Relaxed surfaces of CaZn9Ni4 (I4/mcm)

Miller indices refer to the conventional cell with roughly a = 8.2 Å, c = 11.8 Å. A slab's termination, or an adsorbate's site, needn't be the most stable one. Unless it was free, the lattice is the bulk crystal's, which may come from another functional.

A (100) slab with C added as an adsorbate (1 C, 6 Ca, 24 Ni and 54 Zn atoms), relaxed in r2SCAN with the first 42 atoms held:
85
Lattice="8.2879 0 0 0 11.59 0 0 0 27.4518" pbc="T T F"
Zn 4.116 5.762 6.216
Ca 8.282 2.905 6.697
Zn 6.566 5.794 6.84
Zn 1.675 11.587 6.897
Zn 3.136 2.196 7.438
Zn 5.163 3.598 7.389
Zn 5.19 7.996 7.459
Zn 3.092 9.367 7.534
Ni 2.762 4.527 7.793
Zn 0.652 5.82 7.791
Ni 2.847 7.01 7.829
Zn 7.592 11.57 7.784
Ni 5.503 1.263 7.863
Ni 5.428 10.366 7.881
Zn 3.552 0.028 8.641
Zn 4.729 5.762 8.811
Ni 1.36 1.322 8.889
Ni 6.931 4.494 8.885
Ni 6.901 7.044 8.92
Ni 1.381 10.331 8.931
Zn 1.083 7.972 9.221
Zn 7.206 9.405 9.217
Zn 7.177 2.143 9.423
Zn 1.101 3.664 9.415
Zn 2.526 5.813 9.923
Zn 5.722 11.572 9.949
Zn 0.059 5.819 10.379
Zn 8.226 11.574 10.356
Ca 4.165 2.907 10.465
Ca 4.17 8.683 10.487
Zn 2.46 0.009 10.88
Zn 5.883 5.798 10.955
Zn 7.259 7.958 11.419
Zn 1.05 9.443 11.413
Zn 1.049 2.149 11.48
Zn 7.26 3.647 11.483
Ni 1.489 4.517 11.847
Ni 6.822 1.27 11.875
Ni 1.501 7.119 11.853
Ni 6.808 10.288 11.881
Zn 3.678 5.809 12.08
Zn 4.631 11.579 12.122
Zn 0.501 11.577 12.828
Zn 7.811 5.826 12.894
Ni 2.681 1.301 13.064
Ni 5.604 4.564 13.11
Ni 5.642 7.126 13.096
Ni 2.69 10.335 13.074
Zn 5.207 2.188 13.417
Zn 3.143 7.985 13.384
Zn 3.109 3.675 13.494
Zn 5.231 9.455 13.571
Zn 1.713 5.815 14.024
Zn 6.645 0.048 14.076
Ca 8.259 2.902 14.497
Ca 0.103 8.673 14.508
Zn 4.136 0.119 14.596
Zn 4.152 5.941 14.617
Zn 1.594 -0.001 14.998
Zn 6.623 5.808 15.063
Zn 5.13 3.683 15.461
Zn 3.298 9.481 15.478
Zn 2.976 2.164 15.562
Zn 5.356 7.977 15.794
Ni 2.737 4.518 16.032
Ni 5.582 10.39 15.963
Ni 5.587 1.402 16.095
Zn 0.505 5.674 16.172
Ni 2.612 7.08 16.183
Zn 7.729 11.511 16.353
C 1.969 8.639 16.725
Ni 1.366 10.25 17.04
Ni 1.374 1.169 17.118
Ni 6.803 4.312 17.113
Zn 4.701 5.752 17.169
Zn 3.484 11.558 17.162
Ni 6.87 6.781 17.311
Zn 7.063 9.204 17.43
Zn 1.061 3.489 17.532
Zn 7.358 2.065 17.649
Zn 0.707 7.723 17.951
Zn 5.831 11.554 18.042
Zn 2.349 5.631 18.192
Ca 4.195 2.877 18.268
Zn 8.152 5.41 18.785

A (100) slab with C added as an adsorbate (1 C, 6 Ca, 24 Ni and 54 Zn atoms), relaxed in r2SCAN with the first 42 atoms held:
85
Lattice="8.2879 0 0 0 11.59 0 0 0 27.4518" pbc="T T F"
Zn 4.116 5.762 6.216
Ca 8.282 2.905 6.697
Zn 6.566 5.794 6.84
Zn 1.675 11.587 6.897
Zn 3.136 2.196 7.438
Zn 5.163 3.598 7.389
Zn 5.19 7.996 7.459
Zn 3.092 9.367 7.534
Ni 2.762 4.527 7.793
Zn 0.652 5.82 7.791
Ni 2.847 7.01 7.829
Zn 7.592 11.57 7.784
Ni 5.503 1.263 7.863
Ni 5.428 10.366 7.881
Zn 3.552 0.028 8.641
Zn 4.729 5.762 8.811
Ni 1.36 1.322 8.889
Ni 6.931 4.494 8.885
Ni 6.901 7.044 8.92
Ni 1.381 10.331 8.931
Zn 1.083 7.972 9.221
Zn 7.206 9.405 9.217
Zn 7.177 2.143 9.423
Zn 1.101 3.664 9.415
Zn 2.526 5.813 9.923
Zn 5.722 11.572 9.949
Zn 0.059 5.819 10.379
Zn 8.226 11.574 10.356
Ca 4.165 2.907 10.465
Ca 4.17 8.683 10.487
Zn 2.46 0.009 10.88
Zn 5.883 5.798 10.955
Zn 7.259 7.958 11.419
Zn 1.05 9.443 11.413
Zn 1.049 2.149 11.48
Zn 7.26 3.647 11.483
Ni 1.489 4.517 11.847
Ni 6.822 1.27 11.875
Ni 1.501 7.119 11.853
Ni 6.808 10.288 11.881
Zn 3.678 5.809 12.08
Zn 4.631 11.579 12.122
Zn 0.507 11.581 12.841
Zn 7.802 5.816 12.873
Ni 2.731 1.227 13.068
Ni 5.637 4.482 13.105
Ni 5.596 7.074 13.104
Ni 2.671 10.26 13.081
Zn 3.105 3.604 13.398
Zn 5.203 2.126 13.54
Zn 5.205 9.413 13.458
Zn 3.104 7.928 13.56
Zn 1.712 5.756 13.999
Zn 6.623 11.568 14.06
Ca 0.053 2.971 14.424
Ca 8.244 8.704 14.437
Zn 4.15 5.65 14.591
Zn 4.128 11.418 14.668
Zn 1.644 0.045 14.996
Zn 6.607 5.831 15.025
Zn 3.165 2.121 15.437
Zn 5.041 7.987 15.585
Zn 5.317 3.63 15.691
Zn 2.871 9.392 15.732
Ni 5.523 1.225 16.04
Ni 2.74 6.986 15.968
Ni 2.602 4.413 16.125
Zn 0.516 5.988 16.132
Ni 5.798 10.226 16.058
Zn 7.83 0.231 16.216
Ni 6.886 7.344 16.95
Ni 1.312 1.739 17.037
Zn 4.72 5.883 17.15
Ni 6.879 4.852 17.24
Ni 1.439 10.782 17.303
Zn 3.907 11.165 17.289
Zn 7.122 2.466 17.353
Zn 1.335 8.271 17.5
Zn 7.542 9.554 17.551
Zn 0.801 3.941 17.772
C 2.326 0.61 17.906
Zn 6.176 0.092 18.064
Zn 2.385 5.91 18.109
Ca 3.874 2.675 18.277
Zn 8.218 6.302 18.661

A (100) slab with C added as an adsorbate (1 C, 6 Ca, 24 Ni and 54 Zn atoms), relaxed in r2SCAN with the first 42 atoms held:
85
Lattice="8.2879 0 0 0 11.59 0 0 0 27.4518" pbc="T T F"
Zn 4.116 5.762 6.216
Ca 8.282 2.905 6.697
Zn 6.566 5.794 6.84
Zn 1.675 11.587 6.897
Zn 3.136 2.196 7.438
Zn 5.163 3.598 7.389
Zn 5.19 7.996 7.459
Zn 3.092 9.367 7.534
Ni 2.762 4.527 7.793
Zn 0.652 5.82 7.791
Ni 2.847 7.01 7.829
Zn 7.592 11.57 7.784
Ni 5.503 1.263 7.863
Ni 5.428 10.366 7.881
Zn 3.552 0.028 8.641
Zn 4.729 5.762 8.811
Ni 1.36 1.322 8.889
Ni 6.931 4.494 8.885
Ni 6.901 7.044 8.92
Ni 1.381 10.331 8.931
Zn 1.083 7.972 9.221
Zn 7.206 9.405 9.217
Zn 7.177 2.143 9.423
Zn 1.101 3.664 9.415
Zn 2.526 5.813 9.923
Zn 5.722 11.572 9.949
Zn 0.059 5.819 10.379
Zn 8.226 11.574 10.356
Ca 4.165 2.907 10.465
Ca 4.17 8.683 10.487
Zn 2.46 0.009 10.88
Zn 5.883 5.798 10.955
Zn 7.259 7.958 11.419
Zn 1.05 9.443 11.413
Zn 1.049 2.149 11.48
Zn 7.26 3.647 11.483
Ni 1.489 4.517 11.847
Ni 6.822 1.27 11.875
Ni 1.501 7.119 11.853
Ni 6.808 10.288 11.881
Zn 3.678 5.809 12.08
Zn 4.631 11.579 12.122
Zn 7.807 5.811 12.868
Zn 0.499 11.568 12.854
Ni 2.697 1.233 13.088
Ni 5.63 4.481 13.087
Ni 5.617 7.07 13.094
Ni 2.664 10.279 13.07
Zn 3.098 3.616 13.42
Zn 5.17 9.416 13.413
Zn 5.191 2.128 13.502
Zn 3.071 7.949 13.57
Zn 1.7 5.769 14.003
Zn 6.628 0.001 14.087
Ca 0.077 2.918 14.499
Ca 8.218 8.69 14.546
Zn 4.162 5.691 14.565
Zn 4.133 11.463 14.625
Zn 6.66 5.778 15.024
Zn 1.635 11.587 15.036
Zn 3.157 2.145 15.467
Zn 4.986 7.897 15.478
Zn 5.32 3.649 15.584
Zn 2.94 9.416 15.823
Ni 5.557 1.289 16.027
Ni 2.715 7.001 15.97
Ni 2.739 4.453 16.121
Ni 5.696 10.295 16.125
Zn 0.563 5.856 16.173
Zn 7.796 0.126 16.325
C 6.318 8.734 16.696
Ni 1.474 1.462 17.059
Ni 6.894 7.123 17.074
Zn 3.59 0.069 17.171
Ni 6.925 4.638 17.221
Zn 4.766 5.819 17.159
Ni 1.419 10.636 17.277
Zn 7.276 2.296 17.477
Zn 1.32 8.181 17.586
Zn 0.972 3.734 17.687
Zn 7.625 9.648 17.879
Zn 5.96 0.14 18.121
Zn 2.421 5.873 18.122
Ca 4.12 2.942 18.27
Zn 8.267 6.006 18.719

A (100) slab with O added as an adsorbate (6 Ca, 24 Ni, 1 O and 54 Zn atoms), relaxed in r2SCAN with the first 42 atoms held:
85
Lattice="8.2879 0 0 0 11.59 0 0 0 27.4518" pbc="T T F"
Zn 4.116 5.762 6.216
Ca 8.282 2.905 6.697
Zn 6.566 5.794 6.84
Zn 1.675 11.587 6.897
Zn 3.136 2.196 7.438
Zn 5.163 3.598 7.389
Zn 5.19 7.996 7.459
Zn 3.092 9.367 7.534
Ni 2.762 4.527 7.793
Zn 0.652 5.82 7.791
Ni 2.847 7.01 7.829
Zn 7.592 11.57 7.784
Ni 5.503 1.263 7.863
Ni 5.428 10.366 7.881
Zn 3.552 0.028 8.641
Zn 4.729 5.762 8.811
Ni 1.36 1.322 8.889
Ni 6.931 4.494 8.885
Ni 6.901 7.044 8.92
Ni 1.381 10.331 8.931
Zn 1.083 7.972 9.221
Zn 7.206 9.405 9.217
Zn 7.177 2.143 9.423
Zn 1.101 3.664 9.415
Zn 2.526 5.813 9.923
Zn 5.722 11.572 9.949
Zn 0.059 5.819 10.379
Zn 8.226 11.574 10.356
Ca 4.165 2.907 10.465
Ca 4.17 8.683 10.487
Zn 2.46 0.009 10.88
Zn 5.883 5.798 10.955
Zn 7.259 7.958 11.419
Zn 1.05 9.443 11.413
Zn 1.049 2.149 11.48
Zn 7.26 3.647 11.483
Ni 1.489 4.517 11.847
Ni 6.822 1.27 11.875
Ni 1.501 7.119 11.853
Ni 6.808 10.288 11.881
Zn 3.678 5.809 12.08
Zn 4.631 11.579 12.122
Zn 0.492 11.583 12.821
Zn 7.826 5.814 12.868
Ni 2.678 1.291 13.078
Ni 5.632 4.544 13.108
Ni 5.647 7.142 13.085
Ni 2.66 10.306 13.071
Zn 5.205 2.172 13.473
Zn 3.114 3.66 13.503
Zn 3.122 7.97 13.502
Zn 5.201 9.461 13.594
Zn 1.748 5.814 13.993
Zn 6.624 0.003 14.074
Ca 0.038 8.688 14.465
Zn 4.092 0.016 14.579
Ca 8.273 2.904 14.556
Zn 4.208 5.864 14.58
Zn 1.567 0.015 14.997
Zn 6.671 5.859 15.015
Zn 3.056 2.169 15.595
Zn 5.231 3.685 15.56
Zn 3.052 9.426 15.652
Zn 5.232 8.024 15.787
Ni 5.575 1.35 15.957
Ni 2.749 7.084 16.04
Ni 2.789 4.526 16.058
Zn 0.602 5.775 16.137
Ni 5.495 10.416 16.118
Zn 7.673 0.074 16.358
Ni 1.269 10.347 17.031
Ni 1.355 1.252 17.102
Ni 6.948 4.541 17.092
Ni 6.995 7.006 17.135
Zn 3.426 11.555 17.104
Zn 4.809 5.815 17.154
Zn 7.205 9.378 17.419
Zn 1.062 3.594 17.545
Zn 1.019 7.999 17.513
Zn 7.306 2.225 17.79
Zn 2.44 5.813 18.112
Zn 5.749 11.56 18.174
Ca 4.27 2.867 18.457
Zn 8.275 5.74 18.73
O 5.918 1.631 19.022

A (100) slab with O added as an adsorbate (6 Ca, 24 Ni, 1 O and 54 Zn atoms), relaxed in r2SCAN with the first 42 atoms held:
85
Lattice="8.2879 0 0 0 11.59 0 0 0 27.4518" pbc="T T F"
Zn 4.116 5.762 6.216
Ca 8.282 2.905 6.697
Zn 6.566 5.794 6.84
Zn 1.675 11.587 6.897
Zn 3.136 2.196 7.438
Zn 5.163 3.598 7.389
Zn 5.19 7.996 7.459
Zn 3.092 9.367 7.534
Ni 2.762 4.527 7.793
Zn 0.652 5.82 7.791
Ni 2.847 7.01 7.829
Zn 7.592 11.57 7.784
Ni 5.503 1.263 7.863
Ni 5.428 10.366 7.881
Zn 3.552 0.028 8.641
Zn 4.729 5.762 8.811
Ni 1.36 1.322 8.889
Ni 6.931 4.494 8.885
Ni 6.901 7.044 8.92
Ni 1.381 10.331 8.931
Zn 1.083 7.972 9.221
Zn 7.206 9.405 9.217
Zn 7.177 2.143 9.423
Zn 1.101 3.664 9.415
Zn 2.526 5.813 9.923
Zn 5.722 11.572 9.949
Zn 0.059 5.819 10.379
Zn 8.226 11.574 10.356
Ca 4.165 2.907 10.465
Ca 4.17 8.683 10.487
Zn 2.46 0.009 10.88
Zn 5.883 5.798 10.955
Zn 7.259 7.958 11.419
Zn 1.05 9.443 11.413
Zn 1.049 2.149 11.48
Zn 7.26 3.647 11.483
Ni 1.489 4.517 11.847
Ni 6.822 1.27 11.875
Ni 1.501 7.119 11.853
Ni 6.808 10.288 11.881
Zn 3.678 5.809 12.08
Zn 4.631 11.579 12.122
Zn 0.51 11.571 12.811
Zn 7.818 5.804 12.872
Ni 2.669 10.278 13.037
Ni 2.686 1.224 13.106
Ni 5.626 4.5 13.1
Ni 5.631 7.086 13.11
Zn 5.169 2.136 13.485
Zn 3.095 3.624 13.458
Zn 5.185 9.421 13.503
Zn 3.105 7.964 13.603
Zn 1.733 5.79 14.006
Zn 6.594 11.567 14.005
Ca 0.042 2.922 14.448
Ca 0.014 8.654 14.465
Zn 4.177 5.754 14.587
Zn 4.044 11.455 14.71
Zn 6.658 5.788 15.03
Zn 1.589 11.523 15.017
Zn 3.087 2.087 15.525
Zn 5.258 3.64 15.601
Zn 5.182 7.923 15.648
Ni 5.602 1.299 15.857
Ni 5.66 10.232 15.921
Ni 2.751 7.037 16.043
Ni 2.76 4.435 16.101
Zn 0.579 5.793 16.152
Zn 3.181 9.44 16.202
Zn 7.608 0.044 16.341
Ni 1.245 1.341 16.965
Ni 6.97 7.067 17.095
Ni 1.163 10.387 17.064
Ni 6.904 4.612 17.2
Zn 4.775 5.823 17.175
Zn 7.224 2.281 17.346
Zn 1.079 8.038 17.541
Zn 7.223 9.389 17.491
Zn 0.978 3.639 17.622
Zn 5.492 11.506 17.91
Zn 2.414 5.791 18.121
Zn 2.729 11.514 18.29
Ca 4.15 2.79 18.414
Zn 8.251 5.868 18.747
O 4.238 0.732 19.052

A (100) slab (6 Ca, 24 Ni and 54 Zn atoms), relaxed in r2SCAN with the first 42 atoms held:
84
Lattice="8.2879 0 0 0 11.59 0 0 0 27.4518" pbc="T T F"
Zn 4.116 5.762 6.216
Ca 8.282 2.905 6.697
Zn 6.566 5.794 6.84
Zn 1.675 11.587 6.897
Zn 3.136 2.196 7.438
Zn 5.163 3.598 7.389
Zn 5.19 7.996 7.459
Zn 3.092 9.367 7.534
Ni 2.762 4.527 7.793
Zn 0.652 5.82 7.791
Ni 2.847 7.01 7.829
Zn 7.592 11.57 7.784
Ni 5.503 1.263 7.863
Ni 5.428 10.366 7.881
Zn 3.552 0.028 8.641
Zn 4.729 5.762 8.811
Ni 1.36 1.322 8.889
Ni 6.931 4.494 8.885
Ni 6.901 7.044 8.92
Ni 1.381 10.331 8.931
Zn 1.083 7.972 9.221
Zn 7.206 9.405 9.217
Zn 7.177 2.143 9.423
Zn 1.101 3.664 9.415
Zn 2.526 5.813 9.923
Zn 5.722 11.572 9.949
Zn 0.059 5.819 10.379
Zn 8.226 11.574 10.356
Ca 4.165 2.907 10.465
Ca 4.17 8.683 10.487
Zn 2.46 0.009 10.88
Zn 5.883 5.798 10.955
Zn 7.259 7.958 11.419
Zn 1.05 9.443 11.413
Zn 1.049 2.149 11.48
Zn 7.26 3.647 11.483
Ni 1.489 4.517 11.847
Ni 6.822 1.27 11.875
Ni 1.501 7.119 11.853
Ni 6.808 10.288 11.881
Zn 3.678 5.809 12.08
Zn 4.631 11.579 12.122
Zn 0.489 11.577 12.829
Zn 7.82 5.811 12.872
Ni 2.681 1.267 13.074
Ni 5.634 4.517 13.106
Ni 5.643 7.115 13.101
Ni 2.664 10.289 13.069
Zn 5.191 2.148 13.476
Zn 3.114 3.646 13.467
Zn 3.114 7.957 13.538
Zn 5.195 9.442 13.538
Zn 1.735 5.797 14
Zn 6.608 0.008 14.072
Ca 0.023 2.91 14.492
Ca 0.027 8.682 14.471
Zn 4.196 5.811 14.576
Zn 4.091 11.571 14.598
Zn 6.666 5.812 15.032
Zn 1.586 11.571 15.003
Zn 3.047 2.142 15.52
Zn 5.249 3.666 15.539
Zn 5.224 7.969 15.717
Zn 3.062 9.407 15.738
Ni 2.754 7.043 16.035
Ni 5.537 10.326 16.025
Ni 5.518 1.326 16.061
Ni 2.776 4.486 16.076
Zn 0.58 5.767 16.147
Zn 7.705 0.032 16.309
Ni 1.372 1.277 17.084
Ni 6.982 7.02 17.126
Ni 1.293 10.377 17.084
Ni 6.902 4.531 17.17
Zn 4.79 5.82 17.168
Zn 3.457 11.573 17.175
Zn 7.248 9.376 17.432
Zn 7.282 2.196 17.519
Zn 1.048 7.999 17.504
Zn 1.011 3.607 17.586
Zn 5.821 0.003 18.056
Zn 2.42 5.797 18.119
Ca 4.133 2.899 18.26
Zn 8.255 5.775 18.743
